Relaxed point defects in YAsTe (Pnma)

Each is one defect in a periodic cell, named by the atoms that it adds and removes. Nearby atoms may have rearranged, and its site needn't be the most stable one. Unless it was free, the lattice is the bulk crystal's, which may come from another functional.

Te in place of one As atom (As31Te33Y32, charge +1), relaxed in r2SCAN:
96
Lattice="7.559 -8.1179 9.9601 -7.559 -8.1179 9.9601 7.559 -8.1179 -9.9601" pbc="T T T"
Te 6.905 -9.127 -8.453
Y 5.399 -7.104 -6.57
As 8.248 -11.214 -5.353
As 6.693 -9.311 -4.538
Te 4.432 -11.157 -3.477
Te 4.408 -7.104 -3.487
Y 9.588 -13.206 -3.395
Y 5.81 -13.204 -1.564
Te 8.184 -11.179 -1.455
Y 5.799 -9.128 -1.529
As 3.054 -13.183 -0.405
As 10.597 -13.193 -0.382
As 3.037 -9.129 -0.382
As 3.037 -5.075 -0.38
As 4.504 -15.224 0.387
As 12.038 -15.224 0.4
As 4.487 -11.162 0.399
As 4.479 -7.106 0.413
Te 6.899 -17.256 1.495
Y 1.765 -15.221 1.517
Te -0.654 -13.203 1.504
Te 6.898 -13.192 1.492
Te -0.655 -9.13 1.481
Te 6.908 -9.132 1.497
Te -0.656 -5.082 1.48
Y 9.274 -15.223 1.582
Y 1.728 -11.158 1.577
Y 9.285 -11.162 1.581
Y 1.725 -7.104 1.583
Y 1.727 -3.049 1.577
Y 5.512 -15.222 3.419
Y 5.517 -11.154 3.417
Y -2.065 -11.134 3.383
Y -2.055 -7.104 3.407
Y 5.507 -7.105 3.423
Y -2.066 -3.079 3.382
Te 3.155 -17.274 3.484
Te 10.661 -17.268 3.508
Te 3.155 -13.172 3.483
Te 10.661 -13.178 3.509
Te 3.125 -9.131 3.502
Te 3.126 -5.079 3.5
As 8.27 -19.282 4.598
Te 0.692 -15.219 4.595
As 8.266 -15.219 4.604
As 8.271 -11.157 4.598
As 0.692 -11.11 4.608
As 0.71 -7.102 4.594
As 6.825 -17.256 5.383
As 6.825 -13.192 5.385
As -0.865 -13.019 5.423
As -0.743 -9.105 5.384
As 6.827 -9.131 5.387
As -0.744 -5.107 5.386
Te 4.422 -19.297 6.479
Te 4.388 -15.221 6.468
Te -3.127 -11.162 6.48
Te 4.42 -11.142 6.479
Te -3.159 -7.103 6.466
Te 4.415 -7.103 6.481
Y 9.58 -21.31 6.551
Y 2.042 -17.317 6.594
Y 9.58 -17.249 6.564
Y 9.581 -13.193 6.564
Y 2.043 -13.125 6.593
Y 2.028 -9.117 6.565
Y 5.811 -21.316 8.406
Y 5.808 -17.249 8.39
Y -1.76 -13.198 8.43
Y 5.808 -13.196 8.389
Y -1.747 -9.123 8.397
Y 5.812 -9.128 8.406
Te 8.195 -19.282 8.483
Te 0.64 -15.22 8.468
Te 8.19 -15.22 8.477
Te 8.195 -11.16 8.481
Te 0.627 -11.147 8.502
Te 0.632 -7.102 8.492
As 3.047 -17.256 9.577
As 3.048 -13.184 9.577
As -4.505 -9.139 9.555
As 3.038 -9.129 9.576
As 4.49 -19.286 10.353
As 4.491 -15.225 10.352
As -3.071 -11.167 10.36
As 4.49 -11.161 10.353
Y 1.729 -15.222 11.536
Te -0.651 -13.199 11.457
Y 1.725 -11.164 11.54
Y -2.042 -11.175 13.378
Te 3.118 -17.244 13.462
Te 3.118 -13.202 13.463
As 0.711 -15.22 14.559
As -0.732 -13.198 15.348
Y 2.02 -17.249 16.512
Te 0.636 -15.22 18.421

One Y vacancy (As32Te32Y31, charge -3), relaxed in r2SCAN:
95
Lattice="7.559 -8.1179 9.9601 -7.559 -8.1179 9.9601 7.559 -8.1179 -9.9601" pbc="T T T"
Te 6.869 -9.128 -8.466
Y 5.581 -7.101 -6.556
As 8.29 -11.135 -5.367
As 6.849 -9.124 -4.553
Te 4.398 -11.168 -3.5
Te 4.407 -7.1 -3.491
Y 9.591 -13.182 -3.411
Y 5.785 -13.212 -1.565
Y 5.809 -9.143 -1.579
Te 8.192 -11.167 -1.49
As 3.053 -13.218 -0.364
As 10.633 -13.189 -0.393
As 3.051 -9.143 -0.399
As 3.05 -5.055 -0.399
As 4.48 -15.22 0.405
As 12.082 -15.222 0.397
As 4.503 -11.18 0.368
As 4.497 -7.103 0.378
Te 6.923 -17.252 1.477
Te -0.69 -13.193 1.494
Te 6.924 -13.186 1.477
Te -0.629 -9.141 1.487
Te 6.923 -9.136 1.486
Te -0.628 -5.062 1.486
Y 9.308 -15.22 1.565
Y 1.748 -11.257 1.566
Y 9.315 -11.164 1.559
Y 1.749 -7.102 1.558
Y 1.748 -2.945 1.567
Y 5.46 -15.219 3.368
Y -2.033 -11.174 3.407
Y 5.494 -11.181 3.414
Y -2.032 -7.102 3.399
Y 5.517 -7.102 3.396
Y -2.033 -3.03 3.407
Te 3.131 -17.239 3.497
Te 10.695 -17.241 3.493
Te 3.13 -13.202 3.496
Te 10.694 -13.199 3.493
Te 3.125 -9.138 3.481
Te 3.125 -5.067 3.482
As 8.276 -19.276 4.573
As 0.733 -15.215 4.567
As 8.263 -15.217 4.571
As 0.73 -11.18 4.594
As 8.276 -11.158 4.573
As 0.719 -7.099 4.582
As 6.83 -17.252 5.36
As -0.711 -13.199 5.407
As 6.83 -13.189 5.36
As -0.724 -9.138 5.37
As 6.837 -9.132 5.354
As -0.723 -5.069 5.37
Te -3.15 -7.102 6.444
Te 4.429 -19.291 6.479
Y 9.583 -17.252 6.54
Y 2.046 -17.238 6.543
Te 4.437 -15.218 6.468
Y 2.046 -13.198 6.543
Y 9.584 -13.185 6.539
Te -3.16 -11.149 6.461
Te 4.429 -11.143 6.48
Y 2.031 -9.136 6.549
Te 4.409 -7.101 6.457
Y 9.582 -21.325 6.562
Y 5.838 -21.33 8.395
Y 5.81 -17.256 8.396
Y -1.75 -13.177 8.382
Y 5.81 -13.181 8.396
Y -1.774 -9.108 8.397
Y 5.839 -9.107 8.396
Te 8.191 -19.276 8.467
Te 0.615 -15.219 8.469
Te 8.189 -15.218 8.467
Te 0.634 -11.153 8.47
Te 8.192 -11.162 8.465
Te 0.65 -7.101 8.464
As 3.068 -17.246 9.562
As 3.068 -13.189 9.561
As -4.508 -9.098 9.597
As 3.074 -9.13 9.567
As 4.498 -15.221 10.347
As -3.058 -11.143 10.329
As 4.543 -19.308 10.368
As 4.54 -11.138 10.367
Te -0.635 -13.186 11.447
Y 1.737 -15.22 11.509
Y 1.755 -11.157 11.52
Te 3.142 -17.252 13.441
Te 3.141 -13.19 13.442
Y -2.064 -11.141 13.375
As 0.717 -15.218 14.521
As -0.721 -13.193 15.314
Y 2.023 -17.23 16.521
Te 0.645 -15.217 18.418

As in place of one Te atom (As33Te31Y32, charge -1), relaxed in r2SCAN:
96
Lattice="7.559 -8.1179 9.9601 -7.559 -8.1179 9.9601 7.559 -8.1179 -9.9601" pbc="T T T"
Te 6.925 -9.135 -8.48
Y 5.525 -7.102 -6.561
As 8.282 -11.155 -5.375
As 6.836 -9.13 -4.599
Te 4.441 -11.143 -3.489
Te 4.435 -7.102 -3.502
Y 9.595 -13.18 -3.416
Y 5.817 -13.179 -1.573
Y 5.94 -9.046 -1.57
Te 8.216 -11.166 -1.48
As 3.06 -13.185 -0.395
As 10.624 -13.184 -0.395
As 3.091 -9.127 -0.409
As 3.092 -5.076 -0.409
As 4.503 -15.221 0.388
As 12.07 -15.222 0.391
As 4.517 -11.155 0.384
As 4.527 -7.104 0.385
Te 6.92 -17.249 1.489
Te -0.633 -13.188 1.48
Te 6.922 -13.192 1.489
Te -0.635 -9.13 1.479
Te 6.912 -9.139 1.491
Te -0.633 -5.074 1.479
Y 1.746 -15.221 1.57
Y 9.307 -15.221 1.564
Y 1.756 -11.16 1.567
Y 9.307 -11.155 1.567
Y 1.757 -7.103 1.555
Y 1.757 -3.046 1.567
Y 5.522 -15.22 3.409
Y -2.038 -11.158 3.401
Y 5.52 -11.168 3.417
Y -2.042 -7.103 3.394
Y 5.53 -7.102 3.412
Y -2.038 -3.048 3.402
Te 10.699 -17.251 3.49
Te 3.135 -17.247 3.501
Te 3.134 -13.195 3.502
Te 10.698 -13.192 3.489
Te 3.147 -9.13 3.49
Te 3.145 -5.077 3.491
As 8.283 -19.277 4.589
As 0.722 -15.219 4.577
As 8.285 -15.219 4.59
As 0.723 -11.164 4.586
As 8.283 -11.16 4.589
As 0.72 -7.101 4.58
As 6.839 -17.251 5.378
As -0.723 -13.197 5.362
As 6.84 -13.193 5.378
As -0.727 -9.138 5.364
As 6.839 -9.137 5.377
As -0.726 -5.071 5.364
Y 9.605 -21.302 6.544
Te 4.403 -19.26 6.47
Te 4.434 -15.219 6.464
Te -3.118 -11.177 6.471
Te 4.403 -11.179 6.469
Y 2.036 -9.142 6.543
Te -3.134 -7.101 6.464
Te 4.417 -7.101 6.464
Y 1.983 -17.166 6.617
Y 9.609 -17.247 6.557
Y 1.984 -13.274 6.618
Y 9.609 -13.192 6.557
Y 5.816 -21.3 8.386
Y 5.797 -17.248 8.393
As 0.671 -15.221 8.429
Y -1.617 -13.276 8.39
Y 5.799 -13.191 8.391
Y -1.741 -9.142 8.387
Y 5.815 -9.139 8.384
Te 8.202 -19.274 8.471
Te 8.196 -15.22 8.472
Te 0.657 -11.156 8.48
Te 8.203 -11.166 8.473
Te 0.641 -7.102 8.465
As 2.989 -17.191 9.54
As 2.996 -13.239 9.544
As -4.498 -9.134 9.564
As 3.065 -9.135 9.564
As 4.48 -19.271 10.342
As 4.472 -15.22 10.334
As -3.041 -11.17 10.344
As 4.482 -11.172 10.342
Y 1.691 -15.221 11.439
Te -0.645 -13.184 11.451
Y 1.748 -11.167 11.528
Te 3.129 -17.239 13.438
Te 3.129 -13.202 13.438
Y -2.039 -11.156 13.377
As 0.723 -15.218 14.54
As -0.72 -13.189 15.338
Y 2.046 -17.255 16.504
Te 0.645 -15.219 18.427
